Relaxed point defects in BaLuScTe4 (Pnma)

Each is one defect in a periodic cell, named by the atoms that it adds and removes. Nearby atoms may have rearranged, and its site needn't be the most stable one. Unless it was free, the lattice is the bulk crystal's, which may come from another functional.

Ba in place of one Sc atom (Ba13Lu12Sc11Te48, charge -1), relaxed in r2SCAN+rVV10:
84
Lattice="0 -13.0088 0 -13.4629 0 0 0 0 -15.7636" pbc="T T T"
Te -5.012 -11.925 -15.268
Te -5.015 -7.588 -15.318
Te -5.014 -3.261 -15.32
Te -1.171 -11.921 -14.612
Te -1.176 -7.595 -14.594
Te -1.178 -3.239 -14.594
Lu -7.82 -3.265 -14.25
Lu -7.818 -11.921 -14.213
Lu -7.819 -7.574 -14.246
Sc -12.717 -9.749 -14.053
Sc -12.718 -1.072 -14.053
Sc -12.731 -5.41 -14.026
Te -10.773 -11.923 -13.391
Te -10.777 -7.576 -13.402
Te -10.777 -3.258 -13.4
Ba -3.519 -5.426 -13.065
Ba -3.5 -9.757 -13.035
Ba -3.5 -1.089 -13.035
Te -7.037 -9.682 -12.383
Te -7.041 -1.156 -12.384
Te -7.109 -5.416 -12.312
Te -0.338 -9.759 -11.32
Te -0.37 -5.416 -11.328
Te -0.337 -1.079 -11.319
Ba -10.236 -9.731 -10.645
Ba -10.248 -5.423 -10.603
Ba -10.235 -1.109 -10.644
Te -3.973 -11.925 -10.26
Te -4.029 -7.553 -10.31
Te -4.031 -3.292 -10.309
Te -7.804 -11.922 -9.593
Sc -5.94 -9.716 -9.634
Sc -6.006 -5.422 -9.587
Sc -5.939 -1.125 -9.634
Lu -1.035 -11.924 -9.384
Lu -1.106 -7.586 -9.412
Lu -1.106 -3.247 -9.407
Te -7.927 -7.587 -9.035
Te -7.925 -3.251 -9.035
Te -11.631 -11.926 -8.258
Te -11.77 -7.584 -8.339
Te -11.767 -3.261 -8.337
Te -1.685 -9.755 -7.431
Te -1.693 -5.419 -7.431
Te -1.686 -1.08 -7.425
Te -5.478 -9.59 -6.816
Te -5.476 -1.254 -6.816
Te -5.554 -5.423 -6.735
Ba -7.848 -11.925 -6.404
Lu -12.371 -9.723 -6.311
Lu -12.344 -5.424 -6.331
Lu -12.368 -1.121 -6.311
Sc -7.481 -7.556 -6.149
Sc -7.479 -3.287 -6.147
Te -9.417 -5.42 -5.454
Te -9.601 -9.441 -5.275
Te -9.599 -1.397 -5.275
Ba -3.305 -11.923 -5.207
Ba -3.215 -3.272 -5.15
Ba -3.215 -7.573 -5.15
Te -13.121 -11.926 -4.433
Te -13.157 -7.552 -4.405
Te -13.159 -3.292 -4.406
Te -6.322 -11.932 -3.388
Te -6.358 -7.597 -3.433
Te -6.352 -3.255 -3.43
Ba -9.936 -11.922 -2.726
Ba -9.992 -7.523 -2.598
Ba -9.995 -3.317 -2.597
Te -2.679 -9.771 -2.394
Te -2.678 -5.426 -2.361
Te -2.679 -1.079 -2.393
Sc -0.753 -11.936 -1.718
Sc -0.766 -7.619 -1.698
Sc -0.768 -3.246 -1.698
Lu -5.613 -9.78 -1.525
Lu -5.599 -5.429 -1.543
Lu -5.613 -1.068 -1.521
Te -12.29 -9.771 -1.142
Te -12.338 -5.425 -1.109
Te -12.291 -1.081 -1.143
Te -8.424 -9.761 -0.445
Te -8.397 -5.423 -0.442
Te -8.426 -1.076 -0.444

Lu in place of one Ba atom (Ba11Lu13Sc12Te48, charge +1), relaxed in r2SCAN+rVV10:
84
Lattice="0 -13.0088 0 -13.4629 0 0 0 0 -15.7636" pbc="T T T"
Te -5.052 -11.923 -15.288
Te -5.045 -7.587 -15.306
Te -5.042 -3.254 -15.311
Te -1.162 -11.921 -14.616
Te -1.173 -7.57 -14.594
Te -1.172 -3.262 -14.595
Lu -7.868 -11.918 -14.24
Lu -7.848 -7.568 -14.233
Lu -7.846 -3.268 -14.229
Sc -12.711 -9.745 -14.094
Sc -12.712 -5.411 -14.073
Sc -12.712 -1.077 -14.095
Te -10.792 -11.922 -13.368
Te -10.782 -7.582 -13.375
Te -10.783 -3.251 -13.375
Ba -3.5 -9.745 -13.09
Ba -3.499 -1.1 -13.089
Ba -3.543 -5.423 -13.05
Te -7.09 -9.754 -12.319
Te -7.136 -5.42 -12.276
Te -7.096 -1.076 -12.314
Te -0.373 -9.704 -11.351
Te -0.404 -5.419 -11.326
Te -0.376 -1.133 -11.349
Ba -10.253 -9.743 -10.625
Ba -10.301 -5.42 -10.6
Ba -10.249 -1.094 -10.625
Te -4.078 -7.601 -10.26
Te -4.076 -3.243 -10.258
Te -4.032 -11.926 -10.214
Sc -6.094 -9.671 -9.636
Sc -6.005 -5.42 -9.578
Sc -6.092 -1.168 -9.634
Lu -0.879 -11.92 -9.52
Lu -1.144 -7.561 -9.41
Lu -1.14 -3.279 -9.409
Te -7.903 -11.922 -9.025
Te -7.952 -7.565 -8.988
Te -7.951 -3.273 -8.989
Te -11.67 -11.926 -8.318
Te -11.811 -7.613 -8.319
Te -11.809 -3.231 -8.315
Te -1.644 -9.838 -7.415
Te -1.747 -5.421 -7.391
Te -1.643 -1 -7.415
Lu -3.731 -11.926 -7.306
Te -5.575 -9.75 -6.735
Te -5.516 -5.423 -6.716
Te -5.578 -1.09 -6.731
Lu -12.28 -9.782 -6.279
Lu -12.403 -5.426 -6.341
Lu -12.279 -1.058 -6.277
Sc -7.527 -11.923 -6.108
Sc -7.488 -7.499 -6.127
Sc -7.486 -3.343 -6.129
Te -9.372 -9.719 -5.479
Te -9.441 -5.421 -5.491
Te -9.371 -1.12 -5.48
Ba -3.183 -7.707 -5.087
Ba -3.184 -3.138 -5.09
Te -13.038 -11.924 -4.419
Te -13.087 -7.606 -4.426
Te -13.086 -3.239 -4.429
Te -6.339 -11.926 -3.481
Te -6.357 -7.599 -3.458
Te -6.355 -3.25 -3.455
Ba -9.928 -11.921 -2.695
Ba -9.954 -7.586 -2.683
Ba -9.954 -3.248 -2.683
Te -2.666 -5.423 -2.405
Te -2.665 -9.767 -2.326
Te -2.663 -1.084 -2.326
Sc -0.784 -11.932 -1.761
Sc -0.759 -7.628 -1.686
Sc -0.758 -3.227 -1.688
Lu -5.594 -9.78 -1.558
Lu -5.594 -1.058 -1.558
Lu -5.584 -5.425 -1.544
Te -12.272 -9.765 -1.154
Te -12.272 -1.08 -1.155
Te -12.288 -5.424 -1.149
Te -8.407 -5.419 -0.465
Te -8.412 -9.745 -0.445
Te -8.414 -1.091 -0.44

Sc in place of one Ba atom (Ba11Lu12Sc13Te48, charge +1), relaxed in r2SCAN+rVV10:
84
Lattice="0 -13.0088 0 -13.4629 0 0 0 0 -15.7636" pbc="T T T"
Te -5.052 -11.922 -15.288
Te -5.047 -7.584 -15.307
Te -5.044 -3.256 -15.311
Te -1.163 -11.921 -14.614
Te -1.173 -7.569 -14.591
Te -1.172 -3.264 -14.593
Lu -7.869 -11.919 -14.243
Lu -7.849 -7.569 -14.231
Lu -7.846 -3.27 -14.228
Sc -12.713 -9.745 -14.092
Sc -12.715 -5.411 -14.068
Sc -12.713 -1.078 -14.093
Te -10.793 -11.922 -13.365
Te -10.785 -7.58 -13.37
Te -10.783 -3.253 -13.369
Ba -3.502 -9.744 -13.091
Ba -3.501 -1.101 -13.092
Ba -3.546 -5.423 -13.048
Te -7.09 -9.757 -12.317
Te -7.142 -5.422 -12.271
Te -7.095 -1.075 -12.313
Te -0.378 -9.699 -11.349
Te -0.413 -5.418 -11.318
Te -0.382 -1.14 -11.347
Ba -10.256 -9.743 -10.626
Ba -10.303 -5.421 -10.592
Ba -10.252 -1.094 -10.625
Te -4.085 -7.602 -10.261
Te -4.082 -3.24 -10.257
Te -4.035 -11.926 -10.203
Sc -6.095 -9.68 -9.629
Sc -6.006 -5.421 -9.572
Sc -6.093 -1.157 -9.627
Lu -0.877 -11.922 -9.523
Lu -1.159 -7.564 -9.401
Lu -1.152 -3.274 -9.395
Te -7.915 -11.921 -9.03
Te -7.95 -7.572 -8.982
Te -7.948 -3.266 -8.984
Te -11.667 -11.925 -8.315
Te -11.82 -7.617 -8.32
Te -11.815 -3.228 -8.313
Sc -3.722 -11.924 -7.394
Te -1.674 -9.874 -7.417
Te -1.744 -5.423 -7.378
Te -1.675 -0.965 -7.414
Te -5.526 -9.808 -6.743
Te -5.508 -5.423 -6.712
Te -5.525 -1.031 -6.74
Lu -12.289 -9.783 -6.283
Lu -12.396 -5.428 -6.337
Lu -12.288 -1.057 -6.281
Sc -7.508 -11.924 -6.115
Sc -7.472 -7.515 -6.13
Sc -7.469 -3.326 -6.133
Te -9.368 -9.722 -5.491
Te -9.423 -5.419 -5.505
Te -9.367 -1.118 -5.492
Ba -3.18 -7.72 -5.086
Ba -3.18 -3.125 -5.087
Te -13.039 -11.924 -4.419
Te -13.089 -7.608 -4.426
Te -13.088 -3.238 -4.43
Te -6.361 -11.926 -3.469
Te -6.356 -7.602 -3.461
Te -6.353 -3.241 -3.46
Ba -9.919 -11.921 -2.701
Ba -9.952 -7.587 -2.692
Ba -9.952 -3.247 -2.692
Te -2.664 -5.423 -2.411
Te -2.664 -9.762 -2.308
Te -2.664 -1.087 -2.308
Sc -0.785 -11.932 -1.758
Sc -0.758 -7.624 -1.682
Sc -0.757 -3.229 -1.685
Lu -5.596 -9.781 -1.556
Lu -5.598 -1.056 -1.554
Lu -5.582 -5.423 -1.548
Te -12.273 -9.764 -1.152
Te -12.272 -1.082 -1.152
Te -12.284 -5.425 -1.147
Te -8.405 -5.42 -0.468
Te -8.414 -9.743 -0.443
Te -8.417 -1.095 -0.438
